Relaxed surfaces of AgAuC4N4 (P2/c)

Miller indices refer to the conventional cell with roughly a = 5.9 Å, b = 5.4 Å, c = 12.9 Å, beta = 109.1°. A slab's termination, or an adsorbate's site, needn't be the most stable one. Unless it was free, the lattice is the bulk crystal's, which may come from another functional.

A (010) slab (6 Ag, 6 Au, 24 C and 24 N atoms), relaxed in r2SCAN:
60
Lattice="6.0721 0 0 1.7512 12.3403 0 0 0 30.1349" pbc="T T F"
N 4.308 9.547 6.597
C 4.733 8.525 6.977
Au 5.212 6.886 7.963
N 7.334 10.661 7.98
Ag 2.949 9.142 8.49
C 6.915 11.626 8.465
C 4.699 0.407 9.085
C 5.585 5.331 9.099
N 4.309 1.339 9.651
N 5.773 4.471 9.857
N 2.045 7.848 9.991
N 3.895 10.71 10.026
C 1.612 7.206 10.843
C 4.206 11.234 11.007
Ag 5.049 2.985 11.349
N 3.227 4.022 11.996
C 2.37 4.786 12.101
N 0.439 1.659 12.211
Au 6.927 6.068 12.298
C 1.387 1.035 12.413
C 5.408 7.339 12.547
Au 4.771 12.252 12.625
N 4.535 8.063 12.755
C 6.405 11.12 12.785
N 7.357 10.475 12.88
Ag 2.954 9.258 13.67
C 6.223 4.961 13.804
C 3.61 0.965 14.215
N 5.875 4.37 14.732
N 1.801 7.715 14.986
N 3.962 1.544 15.149
N 3.715 10.54 15.403
C 1.45 7.135 15.92
C 4.063 11.131 16.331
Ag 5.115 3.088 16.465
N 3.445 4.305 17.255
C 2.493 4.95 17.35
N 0.623 1.893 17.38
Au 6.932 6.082 17.51
C 1.497 1.169 17.588
C 5.299 7.205 17.722
Au 4.767 12.238 17.837
N 4.351 7.829 17.924
C 6.282 10.956 18.034
N 7.139 10.192 18.138
Ag 2.888 9.156 18.786
C 6.366 5.064 19.128
C 3.772 1.035 19.292
N 4.206 1.678 20.144
N 6.056 4.54 20.109
N 3.613 10.641 20.278
N 2.148 7.509 20.484
C 2.538 6.577 21.05
C 3.424 11.501 21.036
Ag 5.109 2.972 21.645
C 3.004 5.456 21.67
Au 1.3 0.716 22.172
N 3.423 4.491 22.155
C 0.821 2.354 23.158
N 6.468 3.377 23.538

A (11-1) slab (12 Ag, 12 Au, 48 C and 48 N atoms), relaxed in r2SCAN with the first 46 atoms held:
120
Lattice="12.4639 0 0 -1.7062 15.9564 0 0 0 26.3713" pbc="T T F"
Au -0.427 3.989 11.209
Ag 8.708 5.934 11.152
Au -1.28 11.967 11.209
Ag 7.855 13.912 11.152
Ag 2.903 2.044 11.267
Ag 2.05 10.023 11.267
N 7.708 4.047 11.659
N 6.855 12.026 11.659
N 7.187 7.548 11.77
N 6.334 15.527 11.77
C 7.168 3.186 12.204
C 6.315 11.165 12.204
C 7.405 0.368 12.31
C 6.552 8.347 12.31
C 11.101 2.818 12.525
C 10.248 10.796 12.525
C 0.747 4.673 12.671
C -0.106 12.651 12.671
N 10.23 6.327 12.836
N 9.376 14.305 12.836
N 1.903 1.287 13.067
N 1.05 9.265 13.067
Au 6.232 1.724 13.186
Au 5.379 9.702 13.186
N 10.561 2.161 13.304
N 9.708 10.139 13.304
N 1.381 5.1 13.535
N 0.528 13.078 13.535
C 10.864 6.754 13.7
C 10.011 14.732 13.7
C 1.363 0.63 13.846
C 0.51 8.608 13.846
C 5.059 3.08 14.061
C 4.206 11.058 14.061
C 5.296 0.262 14.168
C 4.443 8.24 14.168
N 4.424 3.878 14.601
N 3.571 11.856 14.601
N 3.903 7.379 14.712
N 3.049 15.357 14.712
Ag 9.561 1.404 15.105
Ag 8.708 9.382 15.105
Ag 2.903 5.493 15.219
Au -0.427 7.437 15.162
Ag 2.05 13.471 15.219
Au -1.28 15.415 15.162
N 5.059 12.035 6.825
N 7.196 0.665 7.482
C 4.607 12.875 7.48
N 7.181 4.368 7.674
C 4.855 15.727 7.844
Ag 8.327 2.413 7.874
Ag 7.136 11.039 8.004
N 6.523 8.998 8.088
C 6.496 5.121 8.22
C 6.1 7.985 8.442
N 7.695 13.08 8.357
C 8.329 13.98 8.734
Au 3.918 14.231 8.768
N 9.485 10.59 8.948
N 10.047 3.067 8.953
N 0.264 13.74 9.114
N 1.063 5.914 9.207
Au 5.284 6.337 9.231
Au 9.594 15.383 9.296
N 9.956 6.963 9.643
C 10.875 7.664 9.582
C -0.513 8.502 9.607
N 0.376 9.239 9.689
C 0.204 0.764 9.778
C 10.789 3.404 9.769
C 10.082 11.159 9.76
C 3.155 12.734 9.823
C 0.521 5.189 9.926
C -0.328 13.109 9.881
N 1.029 1.536 10.044
C 4.443 4.749 10.094
C 3.188 15.569 10.061
C 4.081 7.542 10.258
N 2.796 11.842 10.457
N 3.961 3.842 10.618
N 4.476 0.412 10.781
N 3.452 8.289 10.869
N 7.306 11.115 15.502
N 7.988 3.036 15.59
N 6.796 15.563 15.753
N 7.962 7.562 15.914
C 6.676 11.863 16.113
N 11.435 1.912 16.327
C 7.57 3.836 16.311
C 6.314 14.656 16.277
C 10.237 14.215 16.445
C 11.086 6.295 16.49
C 7.603 6.671 16.548
C 1.675 0.044 16.602
C -0.204 2.684 16.593
C 0.675 8.245 16.611
N 10.382 10.165 16.682
N 0.802 12.442 16.729
C 11.27 10.903 16.764
C -0.118 11.741 16.789
Au 1.164 4.022 17.076
Au 5.474 13.067 17.14
N 9.695 13.49 17.165
N 10.494 5.664 17.257
N 2.416 0.381 17.418
N 1.272 8.815 17.423
Au 6.84 5.174 17.603
C 2.429 5.425 17.637
C 4.658 11.419 17.929
N 3.063 6.324 18.014
C 4.262 14.284 18.151
N 4.234 10.407 18.284
Ag 3.622 8.365 18.367
Ag 4.136 1.035 18.497
C 5.902 3.677 18.527
N 3.577 15.036 18.698
N 5.268 2.783 18.889
C 6.151 6.529 18.891
N 5.698 7.369 19.546
